Relaxed structures: I4/mcm W5Si3(100) on Pm-3n Cr3Si(100)

2 cells of W5Si3(100) on 5 of Cr3Si(100), with [001] along [012]; the film is strained by +4.1% and +1.4% in the plane and −1.6% along its normal. The learned potential PET-MAD placed the film on the substrate, for up to three pairs of terminations. DFT then relaxed up to 6 Å on each side of the interface, with the rest of the substrate held and the rest of the film rigid, and the same atoms of each slab alone.

The interface (90 Cr, 66 Si and 60 W atoms), relaxed in r2SCAN+rVV10:
216
Lattice="4.4659 8.9318 0 -8.9318 4.4659 0 0 0 40.32" pbc="T T F"
Si -0.002 0.002 6.624
Si -4.468 4.467 6.624
Si -0.002 4.467 6.624
Si -4.468 8.933 6.624
Si -0.002 8.933 6.624
Cr -6.703 3.417 6.858
Cr -2.237 3.416 6.858
Cr -6.701 5.51 6.859
Cr -2.235 5.51 6.859
Cr 2.231 5.51 6.859
Cr -6.703 7.882 6.858
Cr -2.237 7.882 6.858
Cr 2.229 7.882 6.858
Cr -2.235 9.976 6.859
Cr 2.231 9.976 6.859
Cr -4.463 2.234 7.629
Cr 0.003 2.234 7.629
Cr -4.463 6.7 7.629
Cr 0.003 6.7 7.629
Cr -4.463 11.166 7.629
Si -2.232 2.234 8.949
Cr -7.84 4.467 8.907
Cr -5.559 4.467 8.906
Cr -3.374 4.467 8.907
Cr -1.093 4.467 8.906
Cr 1.092 4.467 8.907
Si -6.698 6.7 8.949
Si -2.232 6.7 8.949
Si 2.234 6.7 8.949
Cr -5.559 8.933 8.906
Cr -3.374 8.933 8.907
Cr -1.093 8.933 8.906
Cr 1.092 8.933 8.907
Cr 3.373 8.933 8.906
Si -2.232 11.166 8.949
Cr -4.465 2.234 9.98
Cr 0.001 2.234 9.98
Cr -4.465 6.7 9.98
Cr 0.001 6.7 9.98
Cr -4.465 11.166 9.98
Si 0 0.002 11.13
Cr -6.699 3.361 11.13
Cr -2.233 3.361 11.13
Si -4.466 4.468 11.13
Si 0 4.468 11.13
Cr -6.699 5.573 11.13
Cr -2.233 5.573 11.13
Cr 2.233 5.573 11.13
Cr -6.699 7.827 11.13
Cr -2.233 7.827 11.13
Cr 2.233 7.827 11.13
Si -4.466 8.934 11.13
Si 0 8.934 11.13
Cr -2.233 10.039 11.13
Cr 2.233 10.039 11.13
Cr -4.466 2.233 12.233
Cr 0 2.233 12.233
Cr -4.466 6.699 12.233
Cr 0 6.699 12.233
Cr -4.466 11.165 12.233
Si -2.233 2.233 13.35
Cr -7.815 4.466 13.35
Cr -5.582 4.466 13.35
Cr -3.349 4.466 13.35
Cr -1.117 4.466 13.35
Cr 1.117 4.466 13.35
Si -6.699 6.699 13.35
Si -2.233 6.699 13.35
Si 2.233 6.699 13.35
Cr -5.582 8.932 13.35
Cr -3.349 8.932 13.35
Cr -1.116 8.932 13.35
Cr 1.117 8.932 13.35
Cr 3.349 8.932 13.35
Si -2.233 11.165 13.35
Cr -0.007 2.233 14.491
Cr -4.466 6.703 14.46
Cr 0 6.684 14.46
Cr -4.459 11.15 14.492
Cr -0.001 11.157 14.493
Si -4.451 4.446 15.546
Cr -6.691 5.544 15.535
Cr 2.225 7.832 15.54
Si -0.014 8.933 15.549
Si -4.466 13.388 15.534
Cr -2.251 1.14 15.615
Cr -2.233 3.322 15.624
Si -0.008 4.438 15.599
Cr -2.227 5.577 15.579
Cr 2.228 5.571 15.58
Cr -6.694 7.805 15.578
Cr -2.239 7.802 15.581
Si -4.458 8.94 15.602
Cr -2.233 10.054 15.625
Cr -2.214 12.237 15.615
Cr -4.441 6.688 16.689
Cr -0.023 6.681 16.689
Cr -0.07 2.19 16.785
Cr 0.001 11.148 16.803
Cr -4.397 11.177 16.786
Cr -7.847 4.406 17.693
Cr -5.546 4.414 17.7
Cr -3.327 4.43 17.73
Si -6.726 6.571 17.686
Si 2.263 6.788 17.699
Cr -1.139 8.93 17.735
Cr 1.082 8.942 17.705
Cr 3.381 8.951 17.692
Cr 1.092 4.409 17.819
Cr -5.559 8.947 17.823
Cr -1.102 4.432 17.869
Si -2.232 6.681 17.857
Cr -3.363 8.927 17.877
Si -2.248 2.178 18.152
Si -2.219 11.178 18.151
Cr -4.476 6.682 18.918
Cr 0.013 6.654 18.916
Cr 0.002 1.927 19.248
Cr 0.001 11.134 19.224
Cr -4.472 11.423 19.257
Si -4.291 4.482 19.885
W 2.181 5.746 19.867
W -6.65 7.566 19.866
Si -0.172 8.844 19.892
W -6.84 4.659 19.964
W 2.377 8.641 19.968
Si -0.042 4.292 20.224
Si -4.425 9.026 20.226
W -1.79 2.299 21.155
W -2.661 10.989 21.153
W -4.729 6.49 21.451
W 0.262 6.807 21.451
Si 0.005 11.106 21.711
W -4.465 13.341 21.809
Si -2.234 6.643 21.883
W 1.064 2.179 21.989
Si -3.238 4.392 22.011
Si -1.232 8.893 22.015
W -5.526 11.106 21.991
W -6.697 8.876 22.179
W -5.959 4.229 22.635
W 1.492 9.051 22.639
W -0.77 4.506 22.714
W -3.696 8.78 22.716
Si -0.976 1.79 23.527
Si -3.485 11.484 23.526
Si 1.345 6.369 23.618
Si -5.811 6.908 23.62
W -3.274 2.925 24.097
W -3.443 5.864 24.134
W -1.02 7.415 24.133
W -1.185 10.352 24.103
W -7.714 5.146 24.525
W 3.256 8.129 24.525
W 0.979 3.616 24.627
W -5.444 9.66 24.628
Si -5.413 4.041 25.088
Si -1.288 4.777 25.122
Si -3.178 8.496 25.123
Si 0.952 9.233 25.09
W -1.434 2.052 25.999
W 0.799 6.518 25.999
W -5.263 6.763 26.002
W -3.03 11.229 26.002
W -3.348 4.402 26.695
Si -7.815 6.638 26.692
W -2.234 6.636 26.693
Si -6.699 8.871 26.693
W -1.115 8.868 26.695
Si -5.582 11.104 26.692
W -0.001 11.102 26.693
Si -4.467 13.337 26.693
W -0.317 4.285 27.384
W -6.382 4.53 27.383
W 1.916 8.75 27.384
W -4.149 8.995 27.383
Si -2.423 2.54 28.284
Si -4.277 6.267 28.282
Si -0.19 7.006 28.284
Si -2.044 10.733 28.282
W -0.157 1.417 28.791
W 2.076 5.883 28.791
W -6.537 7.397 28.79
W -4.304 11.863 28.79
W -4.537 3.606 29.352
W -2.165 5.206 29.353
W -2.304 8.072 29.352
W 0.068 9.672 29.353
Si 0.16 4.044 29.764
Si -6.859 4.763 29.762
Si 2.393 8.509 29.764
Si -4.626 9.229 29.762
W -1.929 2.3 30.736
W -4.767 6.515 30.736
W 0.304 6.766 30.736
W -2.534 10.981 30.736
W -7.811 6.635 31.327
W -6.698 8.868 31.329
W -5.578 11.101 31.327
W -4.465 13.334 31.329
Si -3.35 4.402 31.653
Si -2.233 6.638 31.652
Si -1.117 8.868 31.653
Si 0 11.104 31.652
W -5.966 4.322 32.039
W -0.73 4.489 32.042
W -3.733 8.788 32.039
W 1.503 8.955 32.042
Si -1.062 1.867 33.067
Si 1.171 6.333 33.067
Si -5.645 6.944 33.069
Si -3.412 11.409 33.069
W 1.102 3.589 33.669
W -7.798 5.249 33.666
W 3.335 8.055 33.669
W -5.565 9.715 33.666

The strained slab of I4/mcm W5Si3(100) alone (36 Si and 60 W atoms), relaxed in r2SCAN+rVV10:
96
Lattice="4.4659 8.9318 0 -8.9318 4.4659 0 0 0 28" pbc="T T F"
W -0.046 0.981 7.08
W 2.187 5.447 7.08
W -6.559 7.028 7.08
W -4.326 11.494 7.08
Si 0.14 3.684 7.543
Si -6.741 4.333 7.544
Si 2.373 8.151 7.543
Si -4.508 8.799 7.544
W -1.825 1.883 8.689
W -4.772 6.147 8.69
W 0.408 6.349 8.689
W -2.539 10.613 8.69
Si -3.3 4.015 9.046
Si -2.182 6.247 9.045
Si -1.067 8.481 9.046
Si 0.051 10.713 9.045
W -7.759 6.249 9.331
W -6.65 8.485 9.331
W -5.526 10.715 9.331
W -4.417 12.951 9.331
W -5.86 3.898 9.966
W -0.739 4.129 9.964
W -3.627 8.364 9.966
W 1.494 8.595 9.964
Si -0.899 1.421 10.915
Si 1.334 5.887 10.915
Si -5.696 6.612 10.917
Si -3.463 11.078 10.917
W -3.236 2.587 11.38
W -3.362 5.442 11.381
W -1.002 7.053 11.38
W -1.129 9.909 11.381
W 1.015 3.253 11.894
W -7.612 4.776 11.895
W 3.248 7.719 11.894
W -5.379 9.242 11.895
Si -5.347 3.645 12.414
Si -1.25 4.384 12.413
Si -3.114 8.111 12.414
Si 0.983 8.849 12.413
W -1.384 1.661 13.307
W 0.849 6.126 13.307
W -5.213 6.372 13.31
W -2.98 10.838 13.31
W -3.298 4.011 14.003
Si -7.766 6.247 14
W -2.185 6.245 14.001
Si -6.65 8.48 14.001
W -1.065 8.476 14.003
Si -5.533 10.713 14
W 0.048 10.711 14.001
Si -4.417 12.946 14.001
W -0.268 3.893 14.692
W -6.332 4.138 14.691
W 1.965 8.359 14.692
W -4.099 8.604 14.691
Si -2.373 2.149 15.592
Si -4.228 5.876 15.59
Si -0.14 6.615 15.592
Si -1.994 10.342 15.59
W -0.108 1.026 16.099
W 2.125 5.491 16.099
W -6.487 7.006 16.098
W -4.254 11.472 16.098
W -4.487 3.215 16.66
W -2.115 4.815 16.661
W -2.254 7.681 16.66
W 0.118 9.281 16.661
Si 0.21 3.652 17.072
Si -6.81 4.372 17.07
Si 2.443 8.118 17.072
Si -4.577 8.838 17.07
W -1.879 1.909 18.044
W -4.717 6.123 18.044
W 0.354 6.375 18.044
W -2.484 10.589 18.044
W -7.761 6.244 18.635
W -6.648 8.477 18.637
W -5.528 10.71 18.635
W -4.415 12.943 18.637
Si -3.301 4.011 18.961
Si -2.183 6.246 18.96
Si -1.068 8.477 18.961
Si 0.05 10.712 18.96
W -5.917 3.931 19.348
W -3.684 8.397 19.348
W -0.68 4.098 19.351
W 1.553 8.564 19.351
Si -1.012 1.475 20.375
Si 1.221 5.941 20.375
Si -5.596 6.552 20.377
Si -3.363 11.018 20.377
W 1.152 3.198 20.977
W -7.748 4.857 20.974
W 3.385 7.664 20.977
W -5.515 9.323 20.974

The interface (90 Cr, 66 Si and 60 W atoms), relaxed in r2SCAN+rVV10:
216
Lattice="4.4659 8.9318 0 -8.9318 4.4659 0 0 0 40.96" pbc="T T F"
Cr 0.002 2.225 6.684
Cr -4.464 6.691 6.684
Cr 0.002 6.691 6.684
Cr -4.464 11.157 6.684
Cr 0.002 11.157 6.684
Si -2.232 2.236 7.569
Cr -7.916 4.468 7.634
Cr -5.481 4.468 7.633
Cr -3.45 4.468 7.634
Cr -1.015 4.468 7.633
Cr 1.016 4.468 7.634
Si -6.698 6.702 7.569
Si -2.232 6.702 7.569
Si 2.234 6.702 7.569
Cr -5.481 8.934 7.633
Cr -3.45 8.934 7.634
Cr -1.015 8.934 7.633
Cr 1.016 8.934 7.634
Cr 3.451 8.934 7.633
Si -2.232 11.168 7.569
Cr -4.466 2.234 8.69
Cr 0 2.234 8.69
Cr -4.466 6.699 8.69
Cr 0 6.699 8.69
Cr -4.466 11.165 8.69
Cr -2.234 1.121 9.842
Cr -2.234 3.345 9.841
Cr -6.7 5.587 9.842
Cr -2.234 5.587 9.842
Cr 2.232 5.587 9.842
Cr -6.7 7.811 9.841
Cr -2.234 7.811 9.841
Cr 2.232 7.811 9.841
Cr -2.234 10.053 9.842
Cr -2.234 12.277 9.841
Si -0.001 0.001 9.88
Si -4.467 4.466 9.88
Si -0.001 4.466 9.88
Si -4.467 8.932 9.88
Si -0.001 8.932 9.88
Cr 0.001 2.231 11.013
Cr -4.465 6.697 11.013
Cr 0.001 6.697 11.013
Cr -4.465 11.163 11.013
Cr 0.001 11.163 11.013
Si -2.233 2.233 12.076
Cr -7.815 4.466 12.076
Cr -5.582 4.466 12.076
Cr -3.349 4.466 12.076
Cr -1.117 4.466 12.076
Cr 1.117 4.466 12.076
Si -6.699 6.699 12.076
Si -2.233 6.699 12.076
Si 2.233 6.699 12.076
Cr -5.582 8.932 12.076
Cr -3.349 8.932 12.076
Cr -1.116 8.932 12.076
Cr 1.117 8.932 12.076
Cr 3.349 8.932 12.076
Si -2.233 11.165 12.076
Cr -4.466 2.233 13.193
Cr 0 2.233 13.193
Cr -4.466 6.699 13.193
Cr 0 6.699 13.193
Cr -4.466 11.165 13.193
Si 0 0.001 14.344
Cr -2.228 3.338 14.303
Cr -6.708 3.358 14.309
Si -4.467 4.465 14.302
Si 0.01 4.456 14.301
Cr -6.699 5.594 14.324
Cr -2.224 5.584 14.286
Cr 2.234 5.592 14.322
Cr -6.7 7.807 14.322
Cr -2.242 7.815 14.286
Cr 2.233 7.805 14.324
Si -4.476 8.943 14.301
Si 0.001 8.934 14.303
Cr 2.241 10.041 14.309
Cr -2.239 10.061 14.304
Cr -4.466 2.234 15.493
Cr 0.021 2.224 15.536
Cr -4.482 6.699 15.478
Cr 0.016 6.7 15.479
Cr -4.487 11.176 15.537
Si -2.226 2.191 16.519
Cr -5.596 4.474 16.523
Cr -3.299 4.452 16.462
Cr -1.076 4.452 16.494
Cr 1.144 4.474 16.526
Si -2.233 6.699 16.488
Cr -5.61 8.926 16.526
Cr -3.39 8.947 16.494
Cr -1.168 8.948 16.463
Cr 1.129 8.927 16.524
Si -2.24 11.209 16.521
Cr -7.811 4.472 16.596
Si -6.691 6.691 16.611
Si 2.224 6.71 16.612
Cr 3.345 8.928 16.596
Cr -4.429 6.718 17.714
Cr -0.038 6.683 17.716
Cr -4.465 2.236 17.768
Cr 0.059 2.204 17.816
Cr -4.524 11.196 17.814
Cr -2.036 3.382 18.55
Si -4.413 4.452 18.601
Cr -2.087 5.497 18.62
Cr -2.379 7.903 18.616
Si -0.053 8.953 18.602
Cr -2.429 10.018 18.553
Cr -6.709 3.402 18.799
Si 0.103 4.465 18.795
Cr 2.183 5.548 18.78
Cr -6.651 7.855 18.778
Si -4.57 8.936 18.797
Cr 2.242 10.003 18.799
Si -0.002 0 18.882
Cr -6.58 5.546 18.867
Cr 2.111 7.855 18.872
W -3.724 6.169 20.317
W -0.746 7.244 20.32
W -3.389 3.026 20.468
W -1.074 10.394 20.468
Si -5.665 4.275 20.985
Si -1.454 4.793 21.033
Si -3.013 8.626 21.029
Si 1.2 9.141 20.985
W -1.485 2.127 22.012
W -2.98 11.296 22.009
W 0.916 6.573 22.093
W -5.382 6.849 22.091
Si 0 0.012 22.442
Si 1.06 2.24 22.43
Si 2.233 4.478 22.405
Si -5.526 11.182 22.43
W -3.465 4.536 22.744
W -2.235 6.711 22.728
W -1.002 8.886 22.741
W -4.467 2.245 22.808
W -0.326 4.326 23.323
W -4.14 9.097 23.32
W -6.434 4.591 23.393
W 1.967 8.832 23.395
Si -2.372 2.657 24.282
Si -4.315 6.42 24.298
Si -0.152 7.004 24.3
Si -2.096 10.765 24.279
W -0.069 1.439 24.769
W 2.188 5.91 24.751
W -6.655 7.513 24.75
W -4.397 11.985 24.768
W -4.639 3.72 25.288
W -2.091 5.235 25.256
W -2.376 8.189 25.256
W 0.173 9.704 25.288
Si 0.175 4.117 25.781
Si -6.886 4.853 25.816
Si 2.42 8.571 25.817
Si -4.641 9.308 25.779
W -1.914 2.371 26.688
W -4.785 6.591 26.684
W 0.319 6.837 26.688
W -2.552 11.057 26.684
W 0 0.009 27.38
Si -4.467 2.246 27.378
W 1.114 2.244 27.378
Si -3.351 4.479 27.378
W 2.233 4.475 27.38
Si -2.234 6.711 27.378
W 3.347 6.709 27.378
Si -1.118 8.944 27.378
W -5.901 4.358 28.07
W -0.801 4.603 28.068
W -3.668 8.824 28.07
W 1.432 9.069 28.068
Si -0.929 1.875 28.968
Si 1.304 6.341 28.968
Si -5.774 7.08 28.97
Si -3.541 11.545 28.97
W -3.189 3.005 29.476
W -3.508 5.956 29.476
W -0.956 7.471 29.476
W -1.275 10.422 29.476
W 1.045 3.68 30.038
W -7.748 5.28 30.039
W 3.278 8.146 30.038
W -5.516 9.746 30.039
Si -5.423 4.117 30.45
Si -1.278 4.836 30.448
Si -3.19 8.583 30.45
Si 0.955 9.302 30.448
W -1.419 2.122 31.421
W 0.814 6.588 31.421
W -5.28 6.84 31.421
W -3.047 11.306 31.421
W -4.463 2.243 32.013
W -3.35 4.476 32.015
W -2.23 6.709 32.013
W -1.117 8.941 32.015
Si -0.002 0.01 32.338
Si 1.115 2.245 32.337
Si 2.231 4.476 32.338
Si 3.349 6.711 32.337
W -0.385 4.396 32.725
W -6.313 4.563 32.728
W 1.848 8.861 32.725
W -4.08 9.029 32.728
Si -2.297 2.551 33.755
Si -4.412 6.406 33.753
Si -0.064 7.017 33.755
Si -2.179 10.872 33.753
W -4.482 3.663 34.354
W -2.217 5.322 34.352
W -2.249 8.129 34.354
W 0.016 9.788 34.352
